Relaxed structures from a DFT study of a neutral Sn atom on Si's site in clean Si(001)-2×1, strained by −3.0% in its plane

They can include metastable forms and reference structures, such as a clean host or a free molecule. Learned potentials proposed many of the starting structures, and made any amorphous part.

A slab (H32Si223Sn), relaxed in r2SCAN+rVV10 with the first 64 atoms held:
256
Lattice="14.9135 0 0 0 14.9135 0 0 0 32.5" pbc="T T F"
H 1.111 1.864 6
H 2.618 1.864 6
H 4.839 1.864 6
H 6.346 1.864 6
H 8.568 1.864 6
H 10.074 1.864 6
H 12.296 1.864 6
H 13.803 1.864 6
H 1.111 5.593 6
H 2.618 5.593 6
H 4.839 5.593 6
H 6.346 5.593 6
H 8.568 5.593 6
H 10.074 5.593 6
H 12.296 5.593 6
H 13.803 5.593 6
H 1.111 9.321 6
H 2.618 9.321 6
H 4.839 9.321 6
H 6.346 9.321 6
H 8.568 9.321 6
H 10.074 9.321 6
H 12.296 9.321 6
H 13.803 9.321 6
H 1.111 13.049 6
H 2.618 13.049 6
H 4.839 13.049 6
H 6.346 13.049 6
H 8.568 13.049 6
H 10.074 13.049 6
H 12.296 13.049 6
H 13.803 13.049 6
Si 0 1.864 6.993
Si 3.728 1.864 6.993
Si 7.457 1.864 6.993
Si 11.185 1.864 6.993
Si 0 5.593 6.993
Si 3.728 5.593 6.993
Si 7.457 5.593 6.993
Si 11.185 5.593 6.993
Si 0 9.321 6.993
Si 3.728 9.321 6.993
Si 7.457 9.321 6.993
Si 11.185 9.321 6.993
Si 0 13.049 6.993
Si 3.728 13.049 6.993
Si 7.457 13.049 6.993
Si 11.185 13.049 6.993
Si 0 0 8.38
Si 3.728 0 8.38
Si 7.457 0 8.38
Si 11.185 0 8.38
Si 0 3.728 8.38
Si 3.728 3.728 8.38
Si 7.457 3.728 8.38
Si 11.185 3.728 8.38
Si 0 7.457 8.38
Si 3.728 7.457 8.38
Si 7.457 7.457 8.38
Si 11.185 7.457 8.38
Si 0 11.185 8.38
Si 3.728 11.185 8.38
Si 7.457 11.185 8.38
Si 11.185 11.185 8.38
Si 1.864 -0.001 9.765
Si 5.593 0 9.771
Si 9.321 0 9.764
Si 13.049 0.001 9.771
Si 1.865 3.729 9.764
Si 5.593 3.729 9.771
Si 9.321 3.728 9.764
Si 13.049 3.729 9.772
Si 1.864 7.456 9.764
Si 5.593 7.457 9.771
Si 9.321 7.457 9.764
Si 13.049 7.457 9.772
Si 1.865 11.186 9.764
Si 5.593 11.185 9.771
Si 9.321 11.185 9.764
Si 13.049 11.185 9.771
Si 1.865 1.864 11.149
Si 9.321 1.864 11.149
Si 9.32 5.593 11.15
Si 1.865 9.321 11.148
Si 9.321 9.321 11.149
Si 9.32 13.049 11.149
Si 5.593 1.864 11.162
Si 13.049 1.864 11.164
Si 1.864 5.592 11.151
Si 5.593 5.593 11.163
Si 13.049 5.593 11.163
Si 5.594 9.321 11.162
Si 13.049 9.321 11.163
Si 1.865 13.049 11.152
Si 5.593 13.05 11.163
Si 13.048 13.05 11.162
Si 0.009 1.863 12.544
Si 3.722 1.865 12.544
Si 7.465 1.864 12.545
Si 11.176 1.864 12.546
Si 0.007 5.593 12.546
Si 3.722 5.593 12.546
Si 7.464 5.593 12.546
Si 11.176 5.593 12.545
Si 0.009 9.32 12.543
Si 3.722 9.321 12.544
Si 7.465 9.32 12.545
Si 11.176 9.321 12.545
Si 0.006 13.049 12.544
Si 3.722 13.05 12.548
Si 7.464 13.05 12.546
Si 11.175 13.049 12.545
Si 0.018 0 13.934
Si 3.722 0.003 13.935
Si 7.475 0.001 13.936
Si 11.174 -0.001 13.934
Si 0.008 3.727 13.934
Si 3.712 3.728 13.935
Si 7.466 3.728 13.935
Si 11.165 3.729 13.935
Si 0.017 7.458 13.935
Si 3.72 7.459 13.935
Si 7.475 7.457 13.936
Si 11.174 7.457 13.935
Si 0.009 11.183 13.932
Si 3.715 11.183 13.935
Si 7.466 11.184 13.934
Si 11.165 11.185 13.935
Si 1.871 0.001 15.347
Si 5.599 0.003 15.301
Si 1.859 3.73 15.348
Si 5.589 3.729 15.299
Si 13.043 3.724 15.296
Si 1.87 7.46 15.349
Si 5.598 7.46 15.3
Si 13.053 7.455 15.297
Si 1.86 11.189 15.345
Si 5.591 11.183 15.302
Si 13.044 11.177 15.294
Si 13.052 14.91 15.295
Si 9.325 0 15.352
Si 9.314 3.729 15.352
Si 9.325 7.457 15.353
Si 9.314 11.183 15.352
Si 1.86 1.865 16.746
Si 5.596 1.868 16.683
Si 13.04 1.859 16.676
Si 1.865 5.595 16.746
Si 5.591 5.595 16.677
Si 13.05 5.589 16.673
Si 1.859 9.328 16.745
Si 5.598 9.321 16.686
Si 13.038 9.317 16.681
Si 9.322 13.048 16.749
Si 13.059 13.042 16.669
Si 1.876 13.051 16.746
Si 5.597 13.05 16.678
Si 9.318 1.865 16.753
Si 9.319 5.592 16.752
Si 9.318 9.32 16.754
Si 3.76 1.872 18.098
Si 7.423 1.869 18.114
Si 11.215 1.861 18.11
Si 14.869 1.858 18.096
Si 3.763 5.602 18.102
Si 7.416 5.599 18.105
Si 11.224 5.583 18.099
Si 14.878 5.592 18.097
Si 3.76 9.342 18.097
Si 7.425 9.316 18.119
Si 11.212 9.311 18.115
Si 14.871 9.319 18.097
Si 11.231 13.034 18.088
Si 14.889 13.046 18.093
Si 3.774 13.057 18.109
Si 7.421 13.053 18.106
Si 3.774 0.014 19.493
Si 7.383 0.001 19.502
Si 3.796 3.735 19.488
Si 7.423 3.741 19.499
Si 11.258 3.728 19.501
Si 14.864 3.723 19.479
Si 7.38 7.449 19.514
Si 11.204 7.437 19.498
Si 3.748 7.479 19.477
Si 14.822 7.456 19.487
Si 3.821 11.196 19.505
Si 7.429 11.19 19.497
Si 11.269 11.184 19.496
Si 14.889 11.184 19.483
Si 11.23 14.892 19.476
Si 14.846 14.906 19.485
Si 1.85 0.006 20.768
Si 1.869 3.724 20.758
Si 9.342 3.723 20.788
Si 9.295 7.389 20.806
Si 1.828 7.471 20.762
Si 1.894 11.186 20.772
Si 9.351 11.172 20.778
Si 9.315 14.87 20.761
Si 5.57 0.026 20.999
Si 5.61 3.734 20.978
Si 13.074 3.729 20.99
Si 13.011 7.443 20.983
Si 5.54 7.498 20.977
Si 5.637 11.202 21.004
Si 13.092 11.185 20.977
Si 13.03 14.896 20.968
Si 9.348 1.828 22.099
Si 1.875 1.869 22.141
Si 1.788 5.595 22.107
Si 1.874 9.324 22.148
Si 9.339 9.287 22.113
Si 1.872 13.054 22.133
Si 9.316 5.542 22.222
Si 9.324 13.027 22.172
Si 13.07 1.842 22.385
Si 5.608 1.895 22.431
Si 5.446 5.618 22.351
Si 13.021 5.589 22.428
Si 5.609 9.34 22.438
Si 13.066 9.316 22.39
Si 13.057 13.044 22.409
Si 5.605 13.076 22.424
Si 0.097 1.74 23.695
Si 7.61 1.808 23.657
Si 11.116 1.933 23.658
Si 3.643 2.012 23.711
Si 3.533 5.49 23.66
Si 0.059 5.711 23.699
Si 0.093 9.202 23.702
Si 7.605 9.323 23.682
Si 11.11 9.405 23.66
Si 3.645 9.458 23.722
Si 11.116 12.901 23.723
Si 3.638 12.956 23.698
Si 0.103 13.166 23.693
Si 7.541 13.269 23.747
Si 11.098 5.442 23.763
Sn 7.363 5.841 24.025
Si 2.737 0.026 24.444
Si 0.977 3.731 24.44
Si 2.7 7.486 24.443
Si 0.997 11.184 24.447
Si 8.493 11.309 24.414
Si 10.195 14.883 24.439
Si 10.217 7.455 24.491
Si 8.555 3.707 24.563
Si 3.174 3.762 25.236
Si 0.505 7.456 25.239
Si 10.677 11.141 25.231
Si 3.195 11.212 25.24
Si 0.538 14.912 25.234
Si 8.005 0.097 25.254
Si 10.776 3.639 25.264
Si 8.117 7.826 25.474

A slab (H32Si223Sn), relaxed in r2SCAN+rVV10 with the first 64 atoms held:
256
Lattice="14.9135 0 0 0 14.9135 0 0 0 32.5" pbc="T T F"
H 1.111 1.864 6
H 2.618 1.864 6
H 4.839 1.864 6
H 6.346 1.864 6
H 8.568 1.864 6
H 10.074 1.864 6
H 12.296 1.864 6
H 13.803 1.864 6
H 1.111 5.593 6
H 2.618 5.593 6
H 4.839 5.593 6
H 6.346 5.593 6
H 8.568 5.593 6
H 10.074 5.593 6
H 12.296 5.593 6
H 13.803 5.593 6
H 1.111 9.321 6
H 2.618 9.321 6
H 4.839 9.321 6
H 6.346 9.321 6
H 8.568 9.321 6
H 10.074 9.321 6
H 12.296 9.321 6
H 13.803 9.321 6
H 1.111 13.049 6
H 2.618 13.049 6
H 4.839 13.049 6
H 6.346 13.049 6
H 8.568 13.049 6
H 10.074 13.049 6
H 12.296 13.049 6
H 13.803 13.049 6
Si 0 1.864 6.993
Si 3.728 1.864 6.993
Si 7.457 1.864 6.993
Si 11.185 1.864 6.993
Si 0 5.593 6.993
Si 3.728 5.593 6.993
Si 7.457 5.593 6.993
Si 11.185 5.593 6.993
Si 0 9.321 6.993
Si 3.728 9.321 6.993
Si 7.457 9.321 6.993
Si 11.185 9.321 6.993
Si 0 13.049 6.993
Si 3.728 13.049 6.993
Si 7.457 13.049 6.993
Si 11.185 13.049 6.993
Si 0 0 8.38
Si 3.728 0 8.38
Si 7.457 0 8.38
Si 11.185 0 8.38
Si 0 3.728 8.38
Si 3.728 3.728 8.38
Si 7.457 3.728 8.38
Si 11.185 3.728 8.38
Si 0 7.457 8.38
Si 3.728 7.457 8.38
Si 7.457 7.457 8.38
Si 11.185 7.457 8.38
Si 0 11.185 8.38
Si 3.728 11.185 8.38
Si 7.457 11.185 8.38
Si 11.185 11.185 8.38
Si 1.864 -0.001 9.765
Si 5.593 0 9.771
Si 9.321 -0.001 9.765
Si 13.05 0.001 9.77
Si 1.864 3.729 9.765
Si 5.592 3.729 9.771
Si 9.321 3.729 9.765
Si 13.049 3.729 9.771
Si 1.864 7.456 9.765
Si 5.593 7.456 9.771
Si 9.321 7.456 9.765
Si 13.05 7.456 9.771
Si 1.864 11.186 9.765
Si 5.592 11.185 9.771
Si 9.321 11.186 9.765
Si 13.049 11.184 9.77
Si 1.864 1.864 11.149
Si 9.321 1.864 11.149
Si 1.864 9.321 11.149
Si 9.321 9.321 11.149
Si 5.593 1.865 11.162
Si 13.049 1.865 11.163
Si 1.864 5.593 11.151
Si 5.593 5.593 11.164
Si 9.321 5.593 11.151
Si 13.049 5.593 11.163
Si 5.593 9.32 11.162
Si 13.049 9.32 11.163
Si 1.864 13.049 11.152
Si 5.593 13.049 11.162
Si 9.321 13.049 11.152
Si 13.049 13.049 11.158
Si 0.008 1.864 12.545
Si 3.721 1.865 12.544
Si 7.464 1.864 12.544
Si 11.177 1.865 12.545
Si 0.007 5.592 12.547
Si 3.721 5.593 12.547
Si 7.464 5.592 12.547
Si 11.178 5.594 12.547
Si 0.008 9.32 12.545
Si 3.721 9.321 12.544
Si 7.464 9.32 12.544
Si 11.177 9.321 12.545
Si 0.003 13.048 12.544
Si 7.463 13.048 12.546
Si 3.722 13.05 12.546
Si 11.182 13.051 12.544
Si 0.005 -0.001 13.932
Si 3.713 0.002 13.935
Si 7.464 0.001 13.933
Si 11.171 0.001 13.934
Si 0.017 3.727 13.937
Si 3.719 3.728 13.935
Si 7.474 3.726 13.936
Si 11.176 3.729 13.936
Si 0.009 7.456 13.936
Si 3.711 7.459 13.936
Si 7.466 7.458 13.935
Si 11.168 7.458 13.937
Si 0.014 11.184 13.934
Si 3.721 11.184 13.933
Si 7.473 11.183 13.935
Si 11.18 11.186 13.932
Si 5.588 0.003 15.301
Si 13.045 0.007 15.303
Si 5.597 3.725 15.299
Si 13.054 3.727 15.302
Si 5.588 7.46 15.299
Si 13.045 7.458 15.302
Si 1.868 11.187 15.343
Si 5.597 11.182 15.301
Si 9.329 11.19 15.343
Si 13.054 11.178 15.303
Si 1.856 14.909 15.342
Si 9.317 14.911 15.343
Si 1.87 3.727 15.35
Si 9.326 3.729 15.35
Si 1.859 7.457 15.35
Si 9.315 7.458 15.35
Si 1.855 1.856 16.741
Si 5.592 1.865 16.687
Si 9.327 1.859 16.743
Si 13.048 1.869 16.692
Si 1.867 5.592 16.75
Si 5.593 5.593 16.673
Si 9.318 5.594 16.75
Si 13.049 5.593 16.678
Si 1.858 9.327 16.743
Si 5.593 9.32 16.687
Si 9.33 9.329 16.741
Si 13.05 9.316 16.692
Si 1.87 13.048 16.745
Si 5.593 13.049 16.677
Si 13.049 13.049 16.671
Si 9.315 13.051 16.745
Si 3.749 1.846 18.097
Si 7.434 1.862 18.099
Si 11.214 1.866 18.115
Si 14.882 1.872 18.114
Si 3.769 5.59 18.102
Si 7.416 5.595 18.102
Si 11.219 5.593 18.101
Si 14.879 5.592 18.101
Si 3.752 9.324 18.099
Si 7.436 9.339 18.097
Si 11.217 9.313 18.114
Si 14.884 9.319 18.115
Si 3.769 13.048 18.106
Si 14.881 13.046 18.089
Si 7.416 13.051 18.106
Si 11.218 13.053 18.089
Si 7.417 0.001 19.496
Si 3.74 3.713 19.473
Si 7.395 3.725 19.486
Si 11.208 3.739 19.499
Si 14.84 3.742 19.507
Si 11.258 7.443 19.508
Si 14.891 7.446 19.499
Si 3.79 7.46 19.486
Si 7.446 7.472 19.473
Si 3.768 11.184 19.496
Si 7.376 11.194 19.506
Si 11.218 11.194 19.48
Si 14.842 11.194 19.493
Si 3.81 14.905 19.506
Si 11.257 14.905 19.493
Si 14.881 14.904 19.48
Si 9.338 0 20.776
Si 1.844 3.742 20.797
Si 9.294 3.761 20.801
Si 1.891 7.424 20.801
Si 9.341 7.443 20.797
Si 1.847 11.185 20.776
Si 9.304 11.204 20.77
Si 1.881 14.895 20.77
Si 5.556 3.62 20.92
Si 5.629 7.565 20.92
Si 13.015 3.735 20.985
Si 13.084 7.451 20.985
Si 5.561 11.198 21.008
Si 13.019 11.199 20.969
Si 5.624 14.9 21.008
Si 13.08 14.9 20.969
Si 1.853 1.853 22.119
Si 9.317 1.874 22.127
Si 1.868 9.311 22.127
Si 9.333 9.332 22.119
Si 1.85 5.581 22.222
Si 9.335 5.604 22.222
Si 1.866 13.042 22.162
Si 9.319 13.057 22.162
Si 5.589 1.845 22.431
Si 13.045 1.85 22.378
Si 13.049 5.593 22.425
Si 5.596 9.341 22.431
Si 13.054 9.335 22.378
Si 5.593 13.049 22.436
Si 13.049 13.049 22.415
Sn 5.593 5.593 22.522
Si 3.598 1.809 23.687
Si 11.096 1.775 23.662
Si 0.077 1.932 23.666
Si 7.569 1.949 23.702
Si 3.616 9.236 23.702
Si 11.109 9.253 23.666
Si 0.089 9.41 23.662
Si 7.587 9.376 23.687
Si 0.083 12.893 23.719
Si 7.545 12.885 23.733
Si 3.64 13.214 23.733
Si 11.102 13.206 23.719
Si 0.05 5.432 23.75
Si 11.135 5.753 23.75
Si 7.688 5.413 23.93
Si 3.496 5.773 23.93
Si 2.722 11.23 24.441
Si 10.199 11.222 24.447
Si 0.986 14.877 24.447
Si 8.463 14.869 24.441
Si 2.633 3.745 24.531
Si 10.249 3.752 24.483
Si 0.936 7.433 24.483
Si 8.553 7.44 24.532
Si 10.66 0.049 25.233
Si 3.181 0.06 25.242
Si 0.526 11.136 25.233
Si 8.004 11.125 25.242
Si 0.423 3.646 25.257
Si 10.763 7.539 25.257
Si 8.09 3.599 25.352
Si 3.095 7.586 25.352

A slab (H32Si223Sn), relaxed in r2SCAN+rVV10 with the first 64 atoms held:
256
Lattice="14.9135 0 0 0 14.9135 0 0 0 32.5" pbc="T T F"
H 1.111 1.864 6
H 2.618 1.864 6
H 4.839 1.864 6
H 6.346 1.864 6
H 8.568 1.864 6
H 10.074 1.864 6
H 12.296 1.864 6
H 13.803 1.864 6
H 1.111 5.593 6
H 2.618 5.593 6
H 4.839 5.593 6
H 6.346 5.593 6
H 8.568 5.593 6
H 10.074 5.593 6
H 12.296 5.593 6
H 13.803 5.593 6
H 1.111 9.321 6
H 2.618 9.321 6
H 4.839 9.321 6
H 6.346 9.321 6
H 8.568 9.321 6
H 10.074 9.321 6
H 12.296 9.321 6
H 13.803 9.321 6
H 1.111 13.049 6
H 2.618 13.049 6
H 4.839 13.049 6
H 6.346 13.049 6
H 8.568 13.049 6
H 10.074 13.049 6
H 12.296 13.049 6
H 13.803 13.049 6
Si 0 1.864 6.993
Si 3.728 1.864 6.993
Si 7.457 1.864 6.993
Si 11.185 1.864 6.993
Si 0 5.593 6.993
Si 3.728 5.593 6.993
Si 7.457 5.593 6.993
Si 11.185 5.593 6.993
Si 0 9.321 6.993
Si 3.728 9.321 6.993
Si 7.457 9.321 6.993
Si 11.185 9.321 6.993
Si 0 13.049 6.993
Si 3.728 13.049 6.993
Si 7.457 13.049 6.993
Si 11.185 13.049 6.993
Si 0 0 8.38
Si 3.728 0 8.38
Si 7.457 0 8.38
Si 11.185 0 8.38
Si 0 3.728 8.38
Si 3.728 3.728 8.38
Si 7.457 3.728 8.38
Si 11.185 3.728 8.38
Si 0 7.457 8.38
Si 3.728 7.457 8.38
Si 7.457 7.457 8.38
Si 11.185 7.457 8.38
Si 0 11.185 8.38
Si 3.728 11.185 8.38
Si 7.457 11.185 8.38
Si 11.185 11.185 8.38
Si 1.864 -0.001 9.765
Si 5.592 0 9.771
Si 9.321 -0.001 9.765
Si 13.049 0.002 9.77
Si 1.864 3.729 9.765
Si 5.593 3.729 9.771
Si 9.321 3.729 9.765
Si 13.05 3.729 9.772
Si 1.864 7.456 9.765
Si 5.592 7.456 9.771
Si 9.321 7.456 9.765
Si 13.049 7.457 9.772
Si 1.864 11.186 9.765
Si 5.593 11.185 9.771
Si 9.321 11.186 9.765
Si 13.05 11.183 9.77
Si 1.864 1.864 11.149
Si 9.321 1.864 11.149
Si 1.864 9.321 11.149
Si 9.321 9.321 11.149
Si 5.593 1.865 11.162
Si 13.049 1.865 11.164
Si 1.864 5.592 11.151
Si 5.593 5.593 11.163
Si 9.321 5.593 11.151
Si 13.049 5.593 11.163
Si 5.593 9.32 11.162
Si 13.049 9.32 11.164
Si 1.864 13.049 11.152
Si 5.593 13.049 11.162
Si 9.321 13.049 11.152
Si 13.049 13.049 11.158
Si 0.008 1.864 12.545
Si 3.721 1.865 12.544
Si 7.464 1.864 12.544
Si 11.177 1.865 12.545
Si 0.007 5.593 12.547
Si 3.721 5.592 12.547
Si 7.464 5.593 12.547
Si 11.178 5.593 12.547
Si 0.009 9.32 12.545
Si 3.721 9.321 12.544
Si 7.464 9.32 12.544
Si 11.177 9.321 12.546
Si 0.003 13.05 12.543
Si 3.723 13.049 12.546
Si 7.463 13.05 12.546
Si 11.182 13.049 12.543
Si 0.014 -0.001 13.934
Si 3.721 0.002 13.933
Si 7.472 0.001 13.935
Si 11.179 0 13.932
Si 0.009 3.728 13.936
Si 3.711 3.727 13.936
Si 7.465 3.727 13.934
Si 11.167 3.728 13.937
Si 0.018 7.457 13.937
Si 3.72 7.458 13.934
Si 7.474 7.458 13.936
Si 11.176 7.457 13.936
Si 0.006 11.185 13.932
Si 3.713 11.184 13.935
Si 7.464 11.184 13.933
Si 11.171 11.186 13.934
Si 5.597 0.004 15.302
Si 13.053 0.007 15.302
Si 5.588 3.725 15.3
Si 13.045 3.727 15.301
Si 5.597 7.46 15.3
Si 13.054 7.459 15.301
Si 1.857 11.189 15.342
Si 5.589 11.182 15.302
Si 9.317 11.188 15.343
Si 13.045 11.178 15.302
Si 1.869 14.911 15.343
Si 9.328 14.909 15.342
Si 1.86 3.728 15.351
Si 9.314 3.728 15.35
Si 1.871 7.458 15.35
Si 9.325 7.457 15.351
Si 1.859 1.858 16.743
Si 5.592 1.866 16.687
Si 9.328 1.856 16.741
Si 13.05 1.869 16.691
Si 5.593 5.593 16.675
Si 13.049 5.593 16.677
Si 1.858 9.329 16.741
Si 5.593 9.319 16.687
Si 9.326 9.327 16.743
Si 13.049 9.316 16.691
Si 1.872 13.05 16.746
Si 5.593 13.049 16.678
Si 9.313 13.049 16.746
Si 13.049 13.049 16.67
Si 1.868 5.593 16.75
Si 9.317 5.592 16.75
Si 7.435 1.85 18.098
Si 3.751 1.861 18.1
Si 11.216 1.871 18.112
Si 14.884 1.866 18.113
Si 3.77 5.593 18.105
Si 7.415 5.592 18.105
Si 11.219 5.592 18.099
Si 14.88 5.594 18.099
Si 3.75 9.335 18.098
Si 7.434 9.324 18.1
Si 11.215 9.319 18.113
Si 14.883 9.314 18.112
Si 3.77 13.049 18.108
Si 11.218 13.046 18.088
Si 7.415 13.05 18.108
Si 14.881 13.053 18.088
Si 3.769 0 19.497
Si 3.791 3.723 19.489
Si 7.442 3.715 19.477
Si 11.257 3.741 19.505
Si 14.891 3.738 19.497
Si 11.208 7.447 19.497
Si 14.842 7.445 19.505
Si 3.743 7.47 19.476
Si 7.394 7.462 19.489
Si 3.812 11.19 19.507
Si 7.416 11.185 19.497
Si 11.257 11.194 19.491
Si 14.883 11.194 19.478
Si 7.374 14.908 19.507
Si 11.216 14.904 19.478
Si 14.842 14.905 19.491
Si 9.341 3.744 20.796
Si 1.89 3.756 20.8
Si 1.845 7.441 20.796
Si 9.295 7.429 20.8
Si 1.883 11.2 20.771
Si 9.338 11.187 20.774
Si 1.847 14.911 20.774
Si 9.303 14.898 20.771
Si 5.628 3.623 20.926
Si 5.557 7.562 20.926
Si 13.083 3.733 20.981
Si 13.015 7.452 20.981
Si 5.625 11.196 21.011
Si 13.081 11.2 20.967
Si 5.56 14.903 21.011
Si 13.018 14.898 20.967
Si 1.866 1.869 22.128
Si 9.332 1.856 22.12
Si 1.853 9.329 22.12
Si 9.319 9.316 22.127
Si 1.844 5.601 22.218
Si 9.341 5.584 22.218
Si 9.319 13.044 22.159
Si 1.866 13.054 22.159
Si 5.594 1.846 22.438
Si 13.052 1.849 22.374
Si 13.049 5.593 22.416
Si 5.592 9.339 22.438
Si 13.047 9.336 22.374
Si 5.593 13.049 22.436
Si 13.049 13.049 22.413
Sn 5.592 5.593 22.533
Si 0.085 1.765 23.66
Si 7.586 1.812 23.69
Si 11.111 1.937 23.666
Si 3.611 1.952 23.707
Si 11.14 5.436 23.746
Si 0.045 5.749 23.746
Si 0.075 9.248 23.666
Si 7.574 9.233 23.706
Si 3.599 9.373 23.69
Si 11.1 9.42 23.659
Si 3.639 12.887 23.731
Si 11.102 12.899 23.716
Si 0.084 13.199 23.716
Si 7.546 13.212 23.731
Si 3.486 5.408 23.928
Si 7.698 5.777 23.928
Si 0.986 11.215 24.445
Si 8.464 11.229 24.443
Si 2.721 14.87 24.444
Si 10.199 14.883 24.446
Si 0.918 3.745 24.483
Si 8.563 3.747 24.525
Si 2.623 7.438 24.525
Si 10.266 7.44 24.483
Si 0.523 0.042 25.233
Si 8.004 0.059 25.24
Si 3.181 11.126 25.241
Si 10.662 11.143 25.233
Si 10.771 3.653 25.256
Si 0.415 7.532 25.256
Si 3.075 3.598 25.355
Si 8.11 7.588 25.355
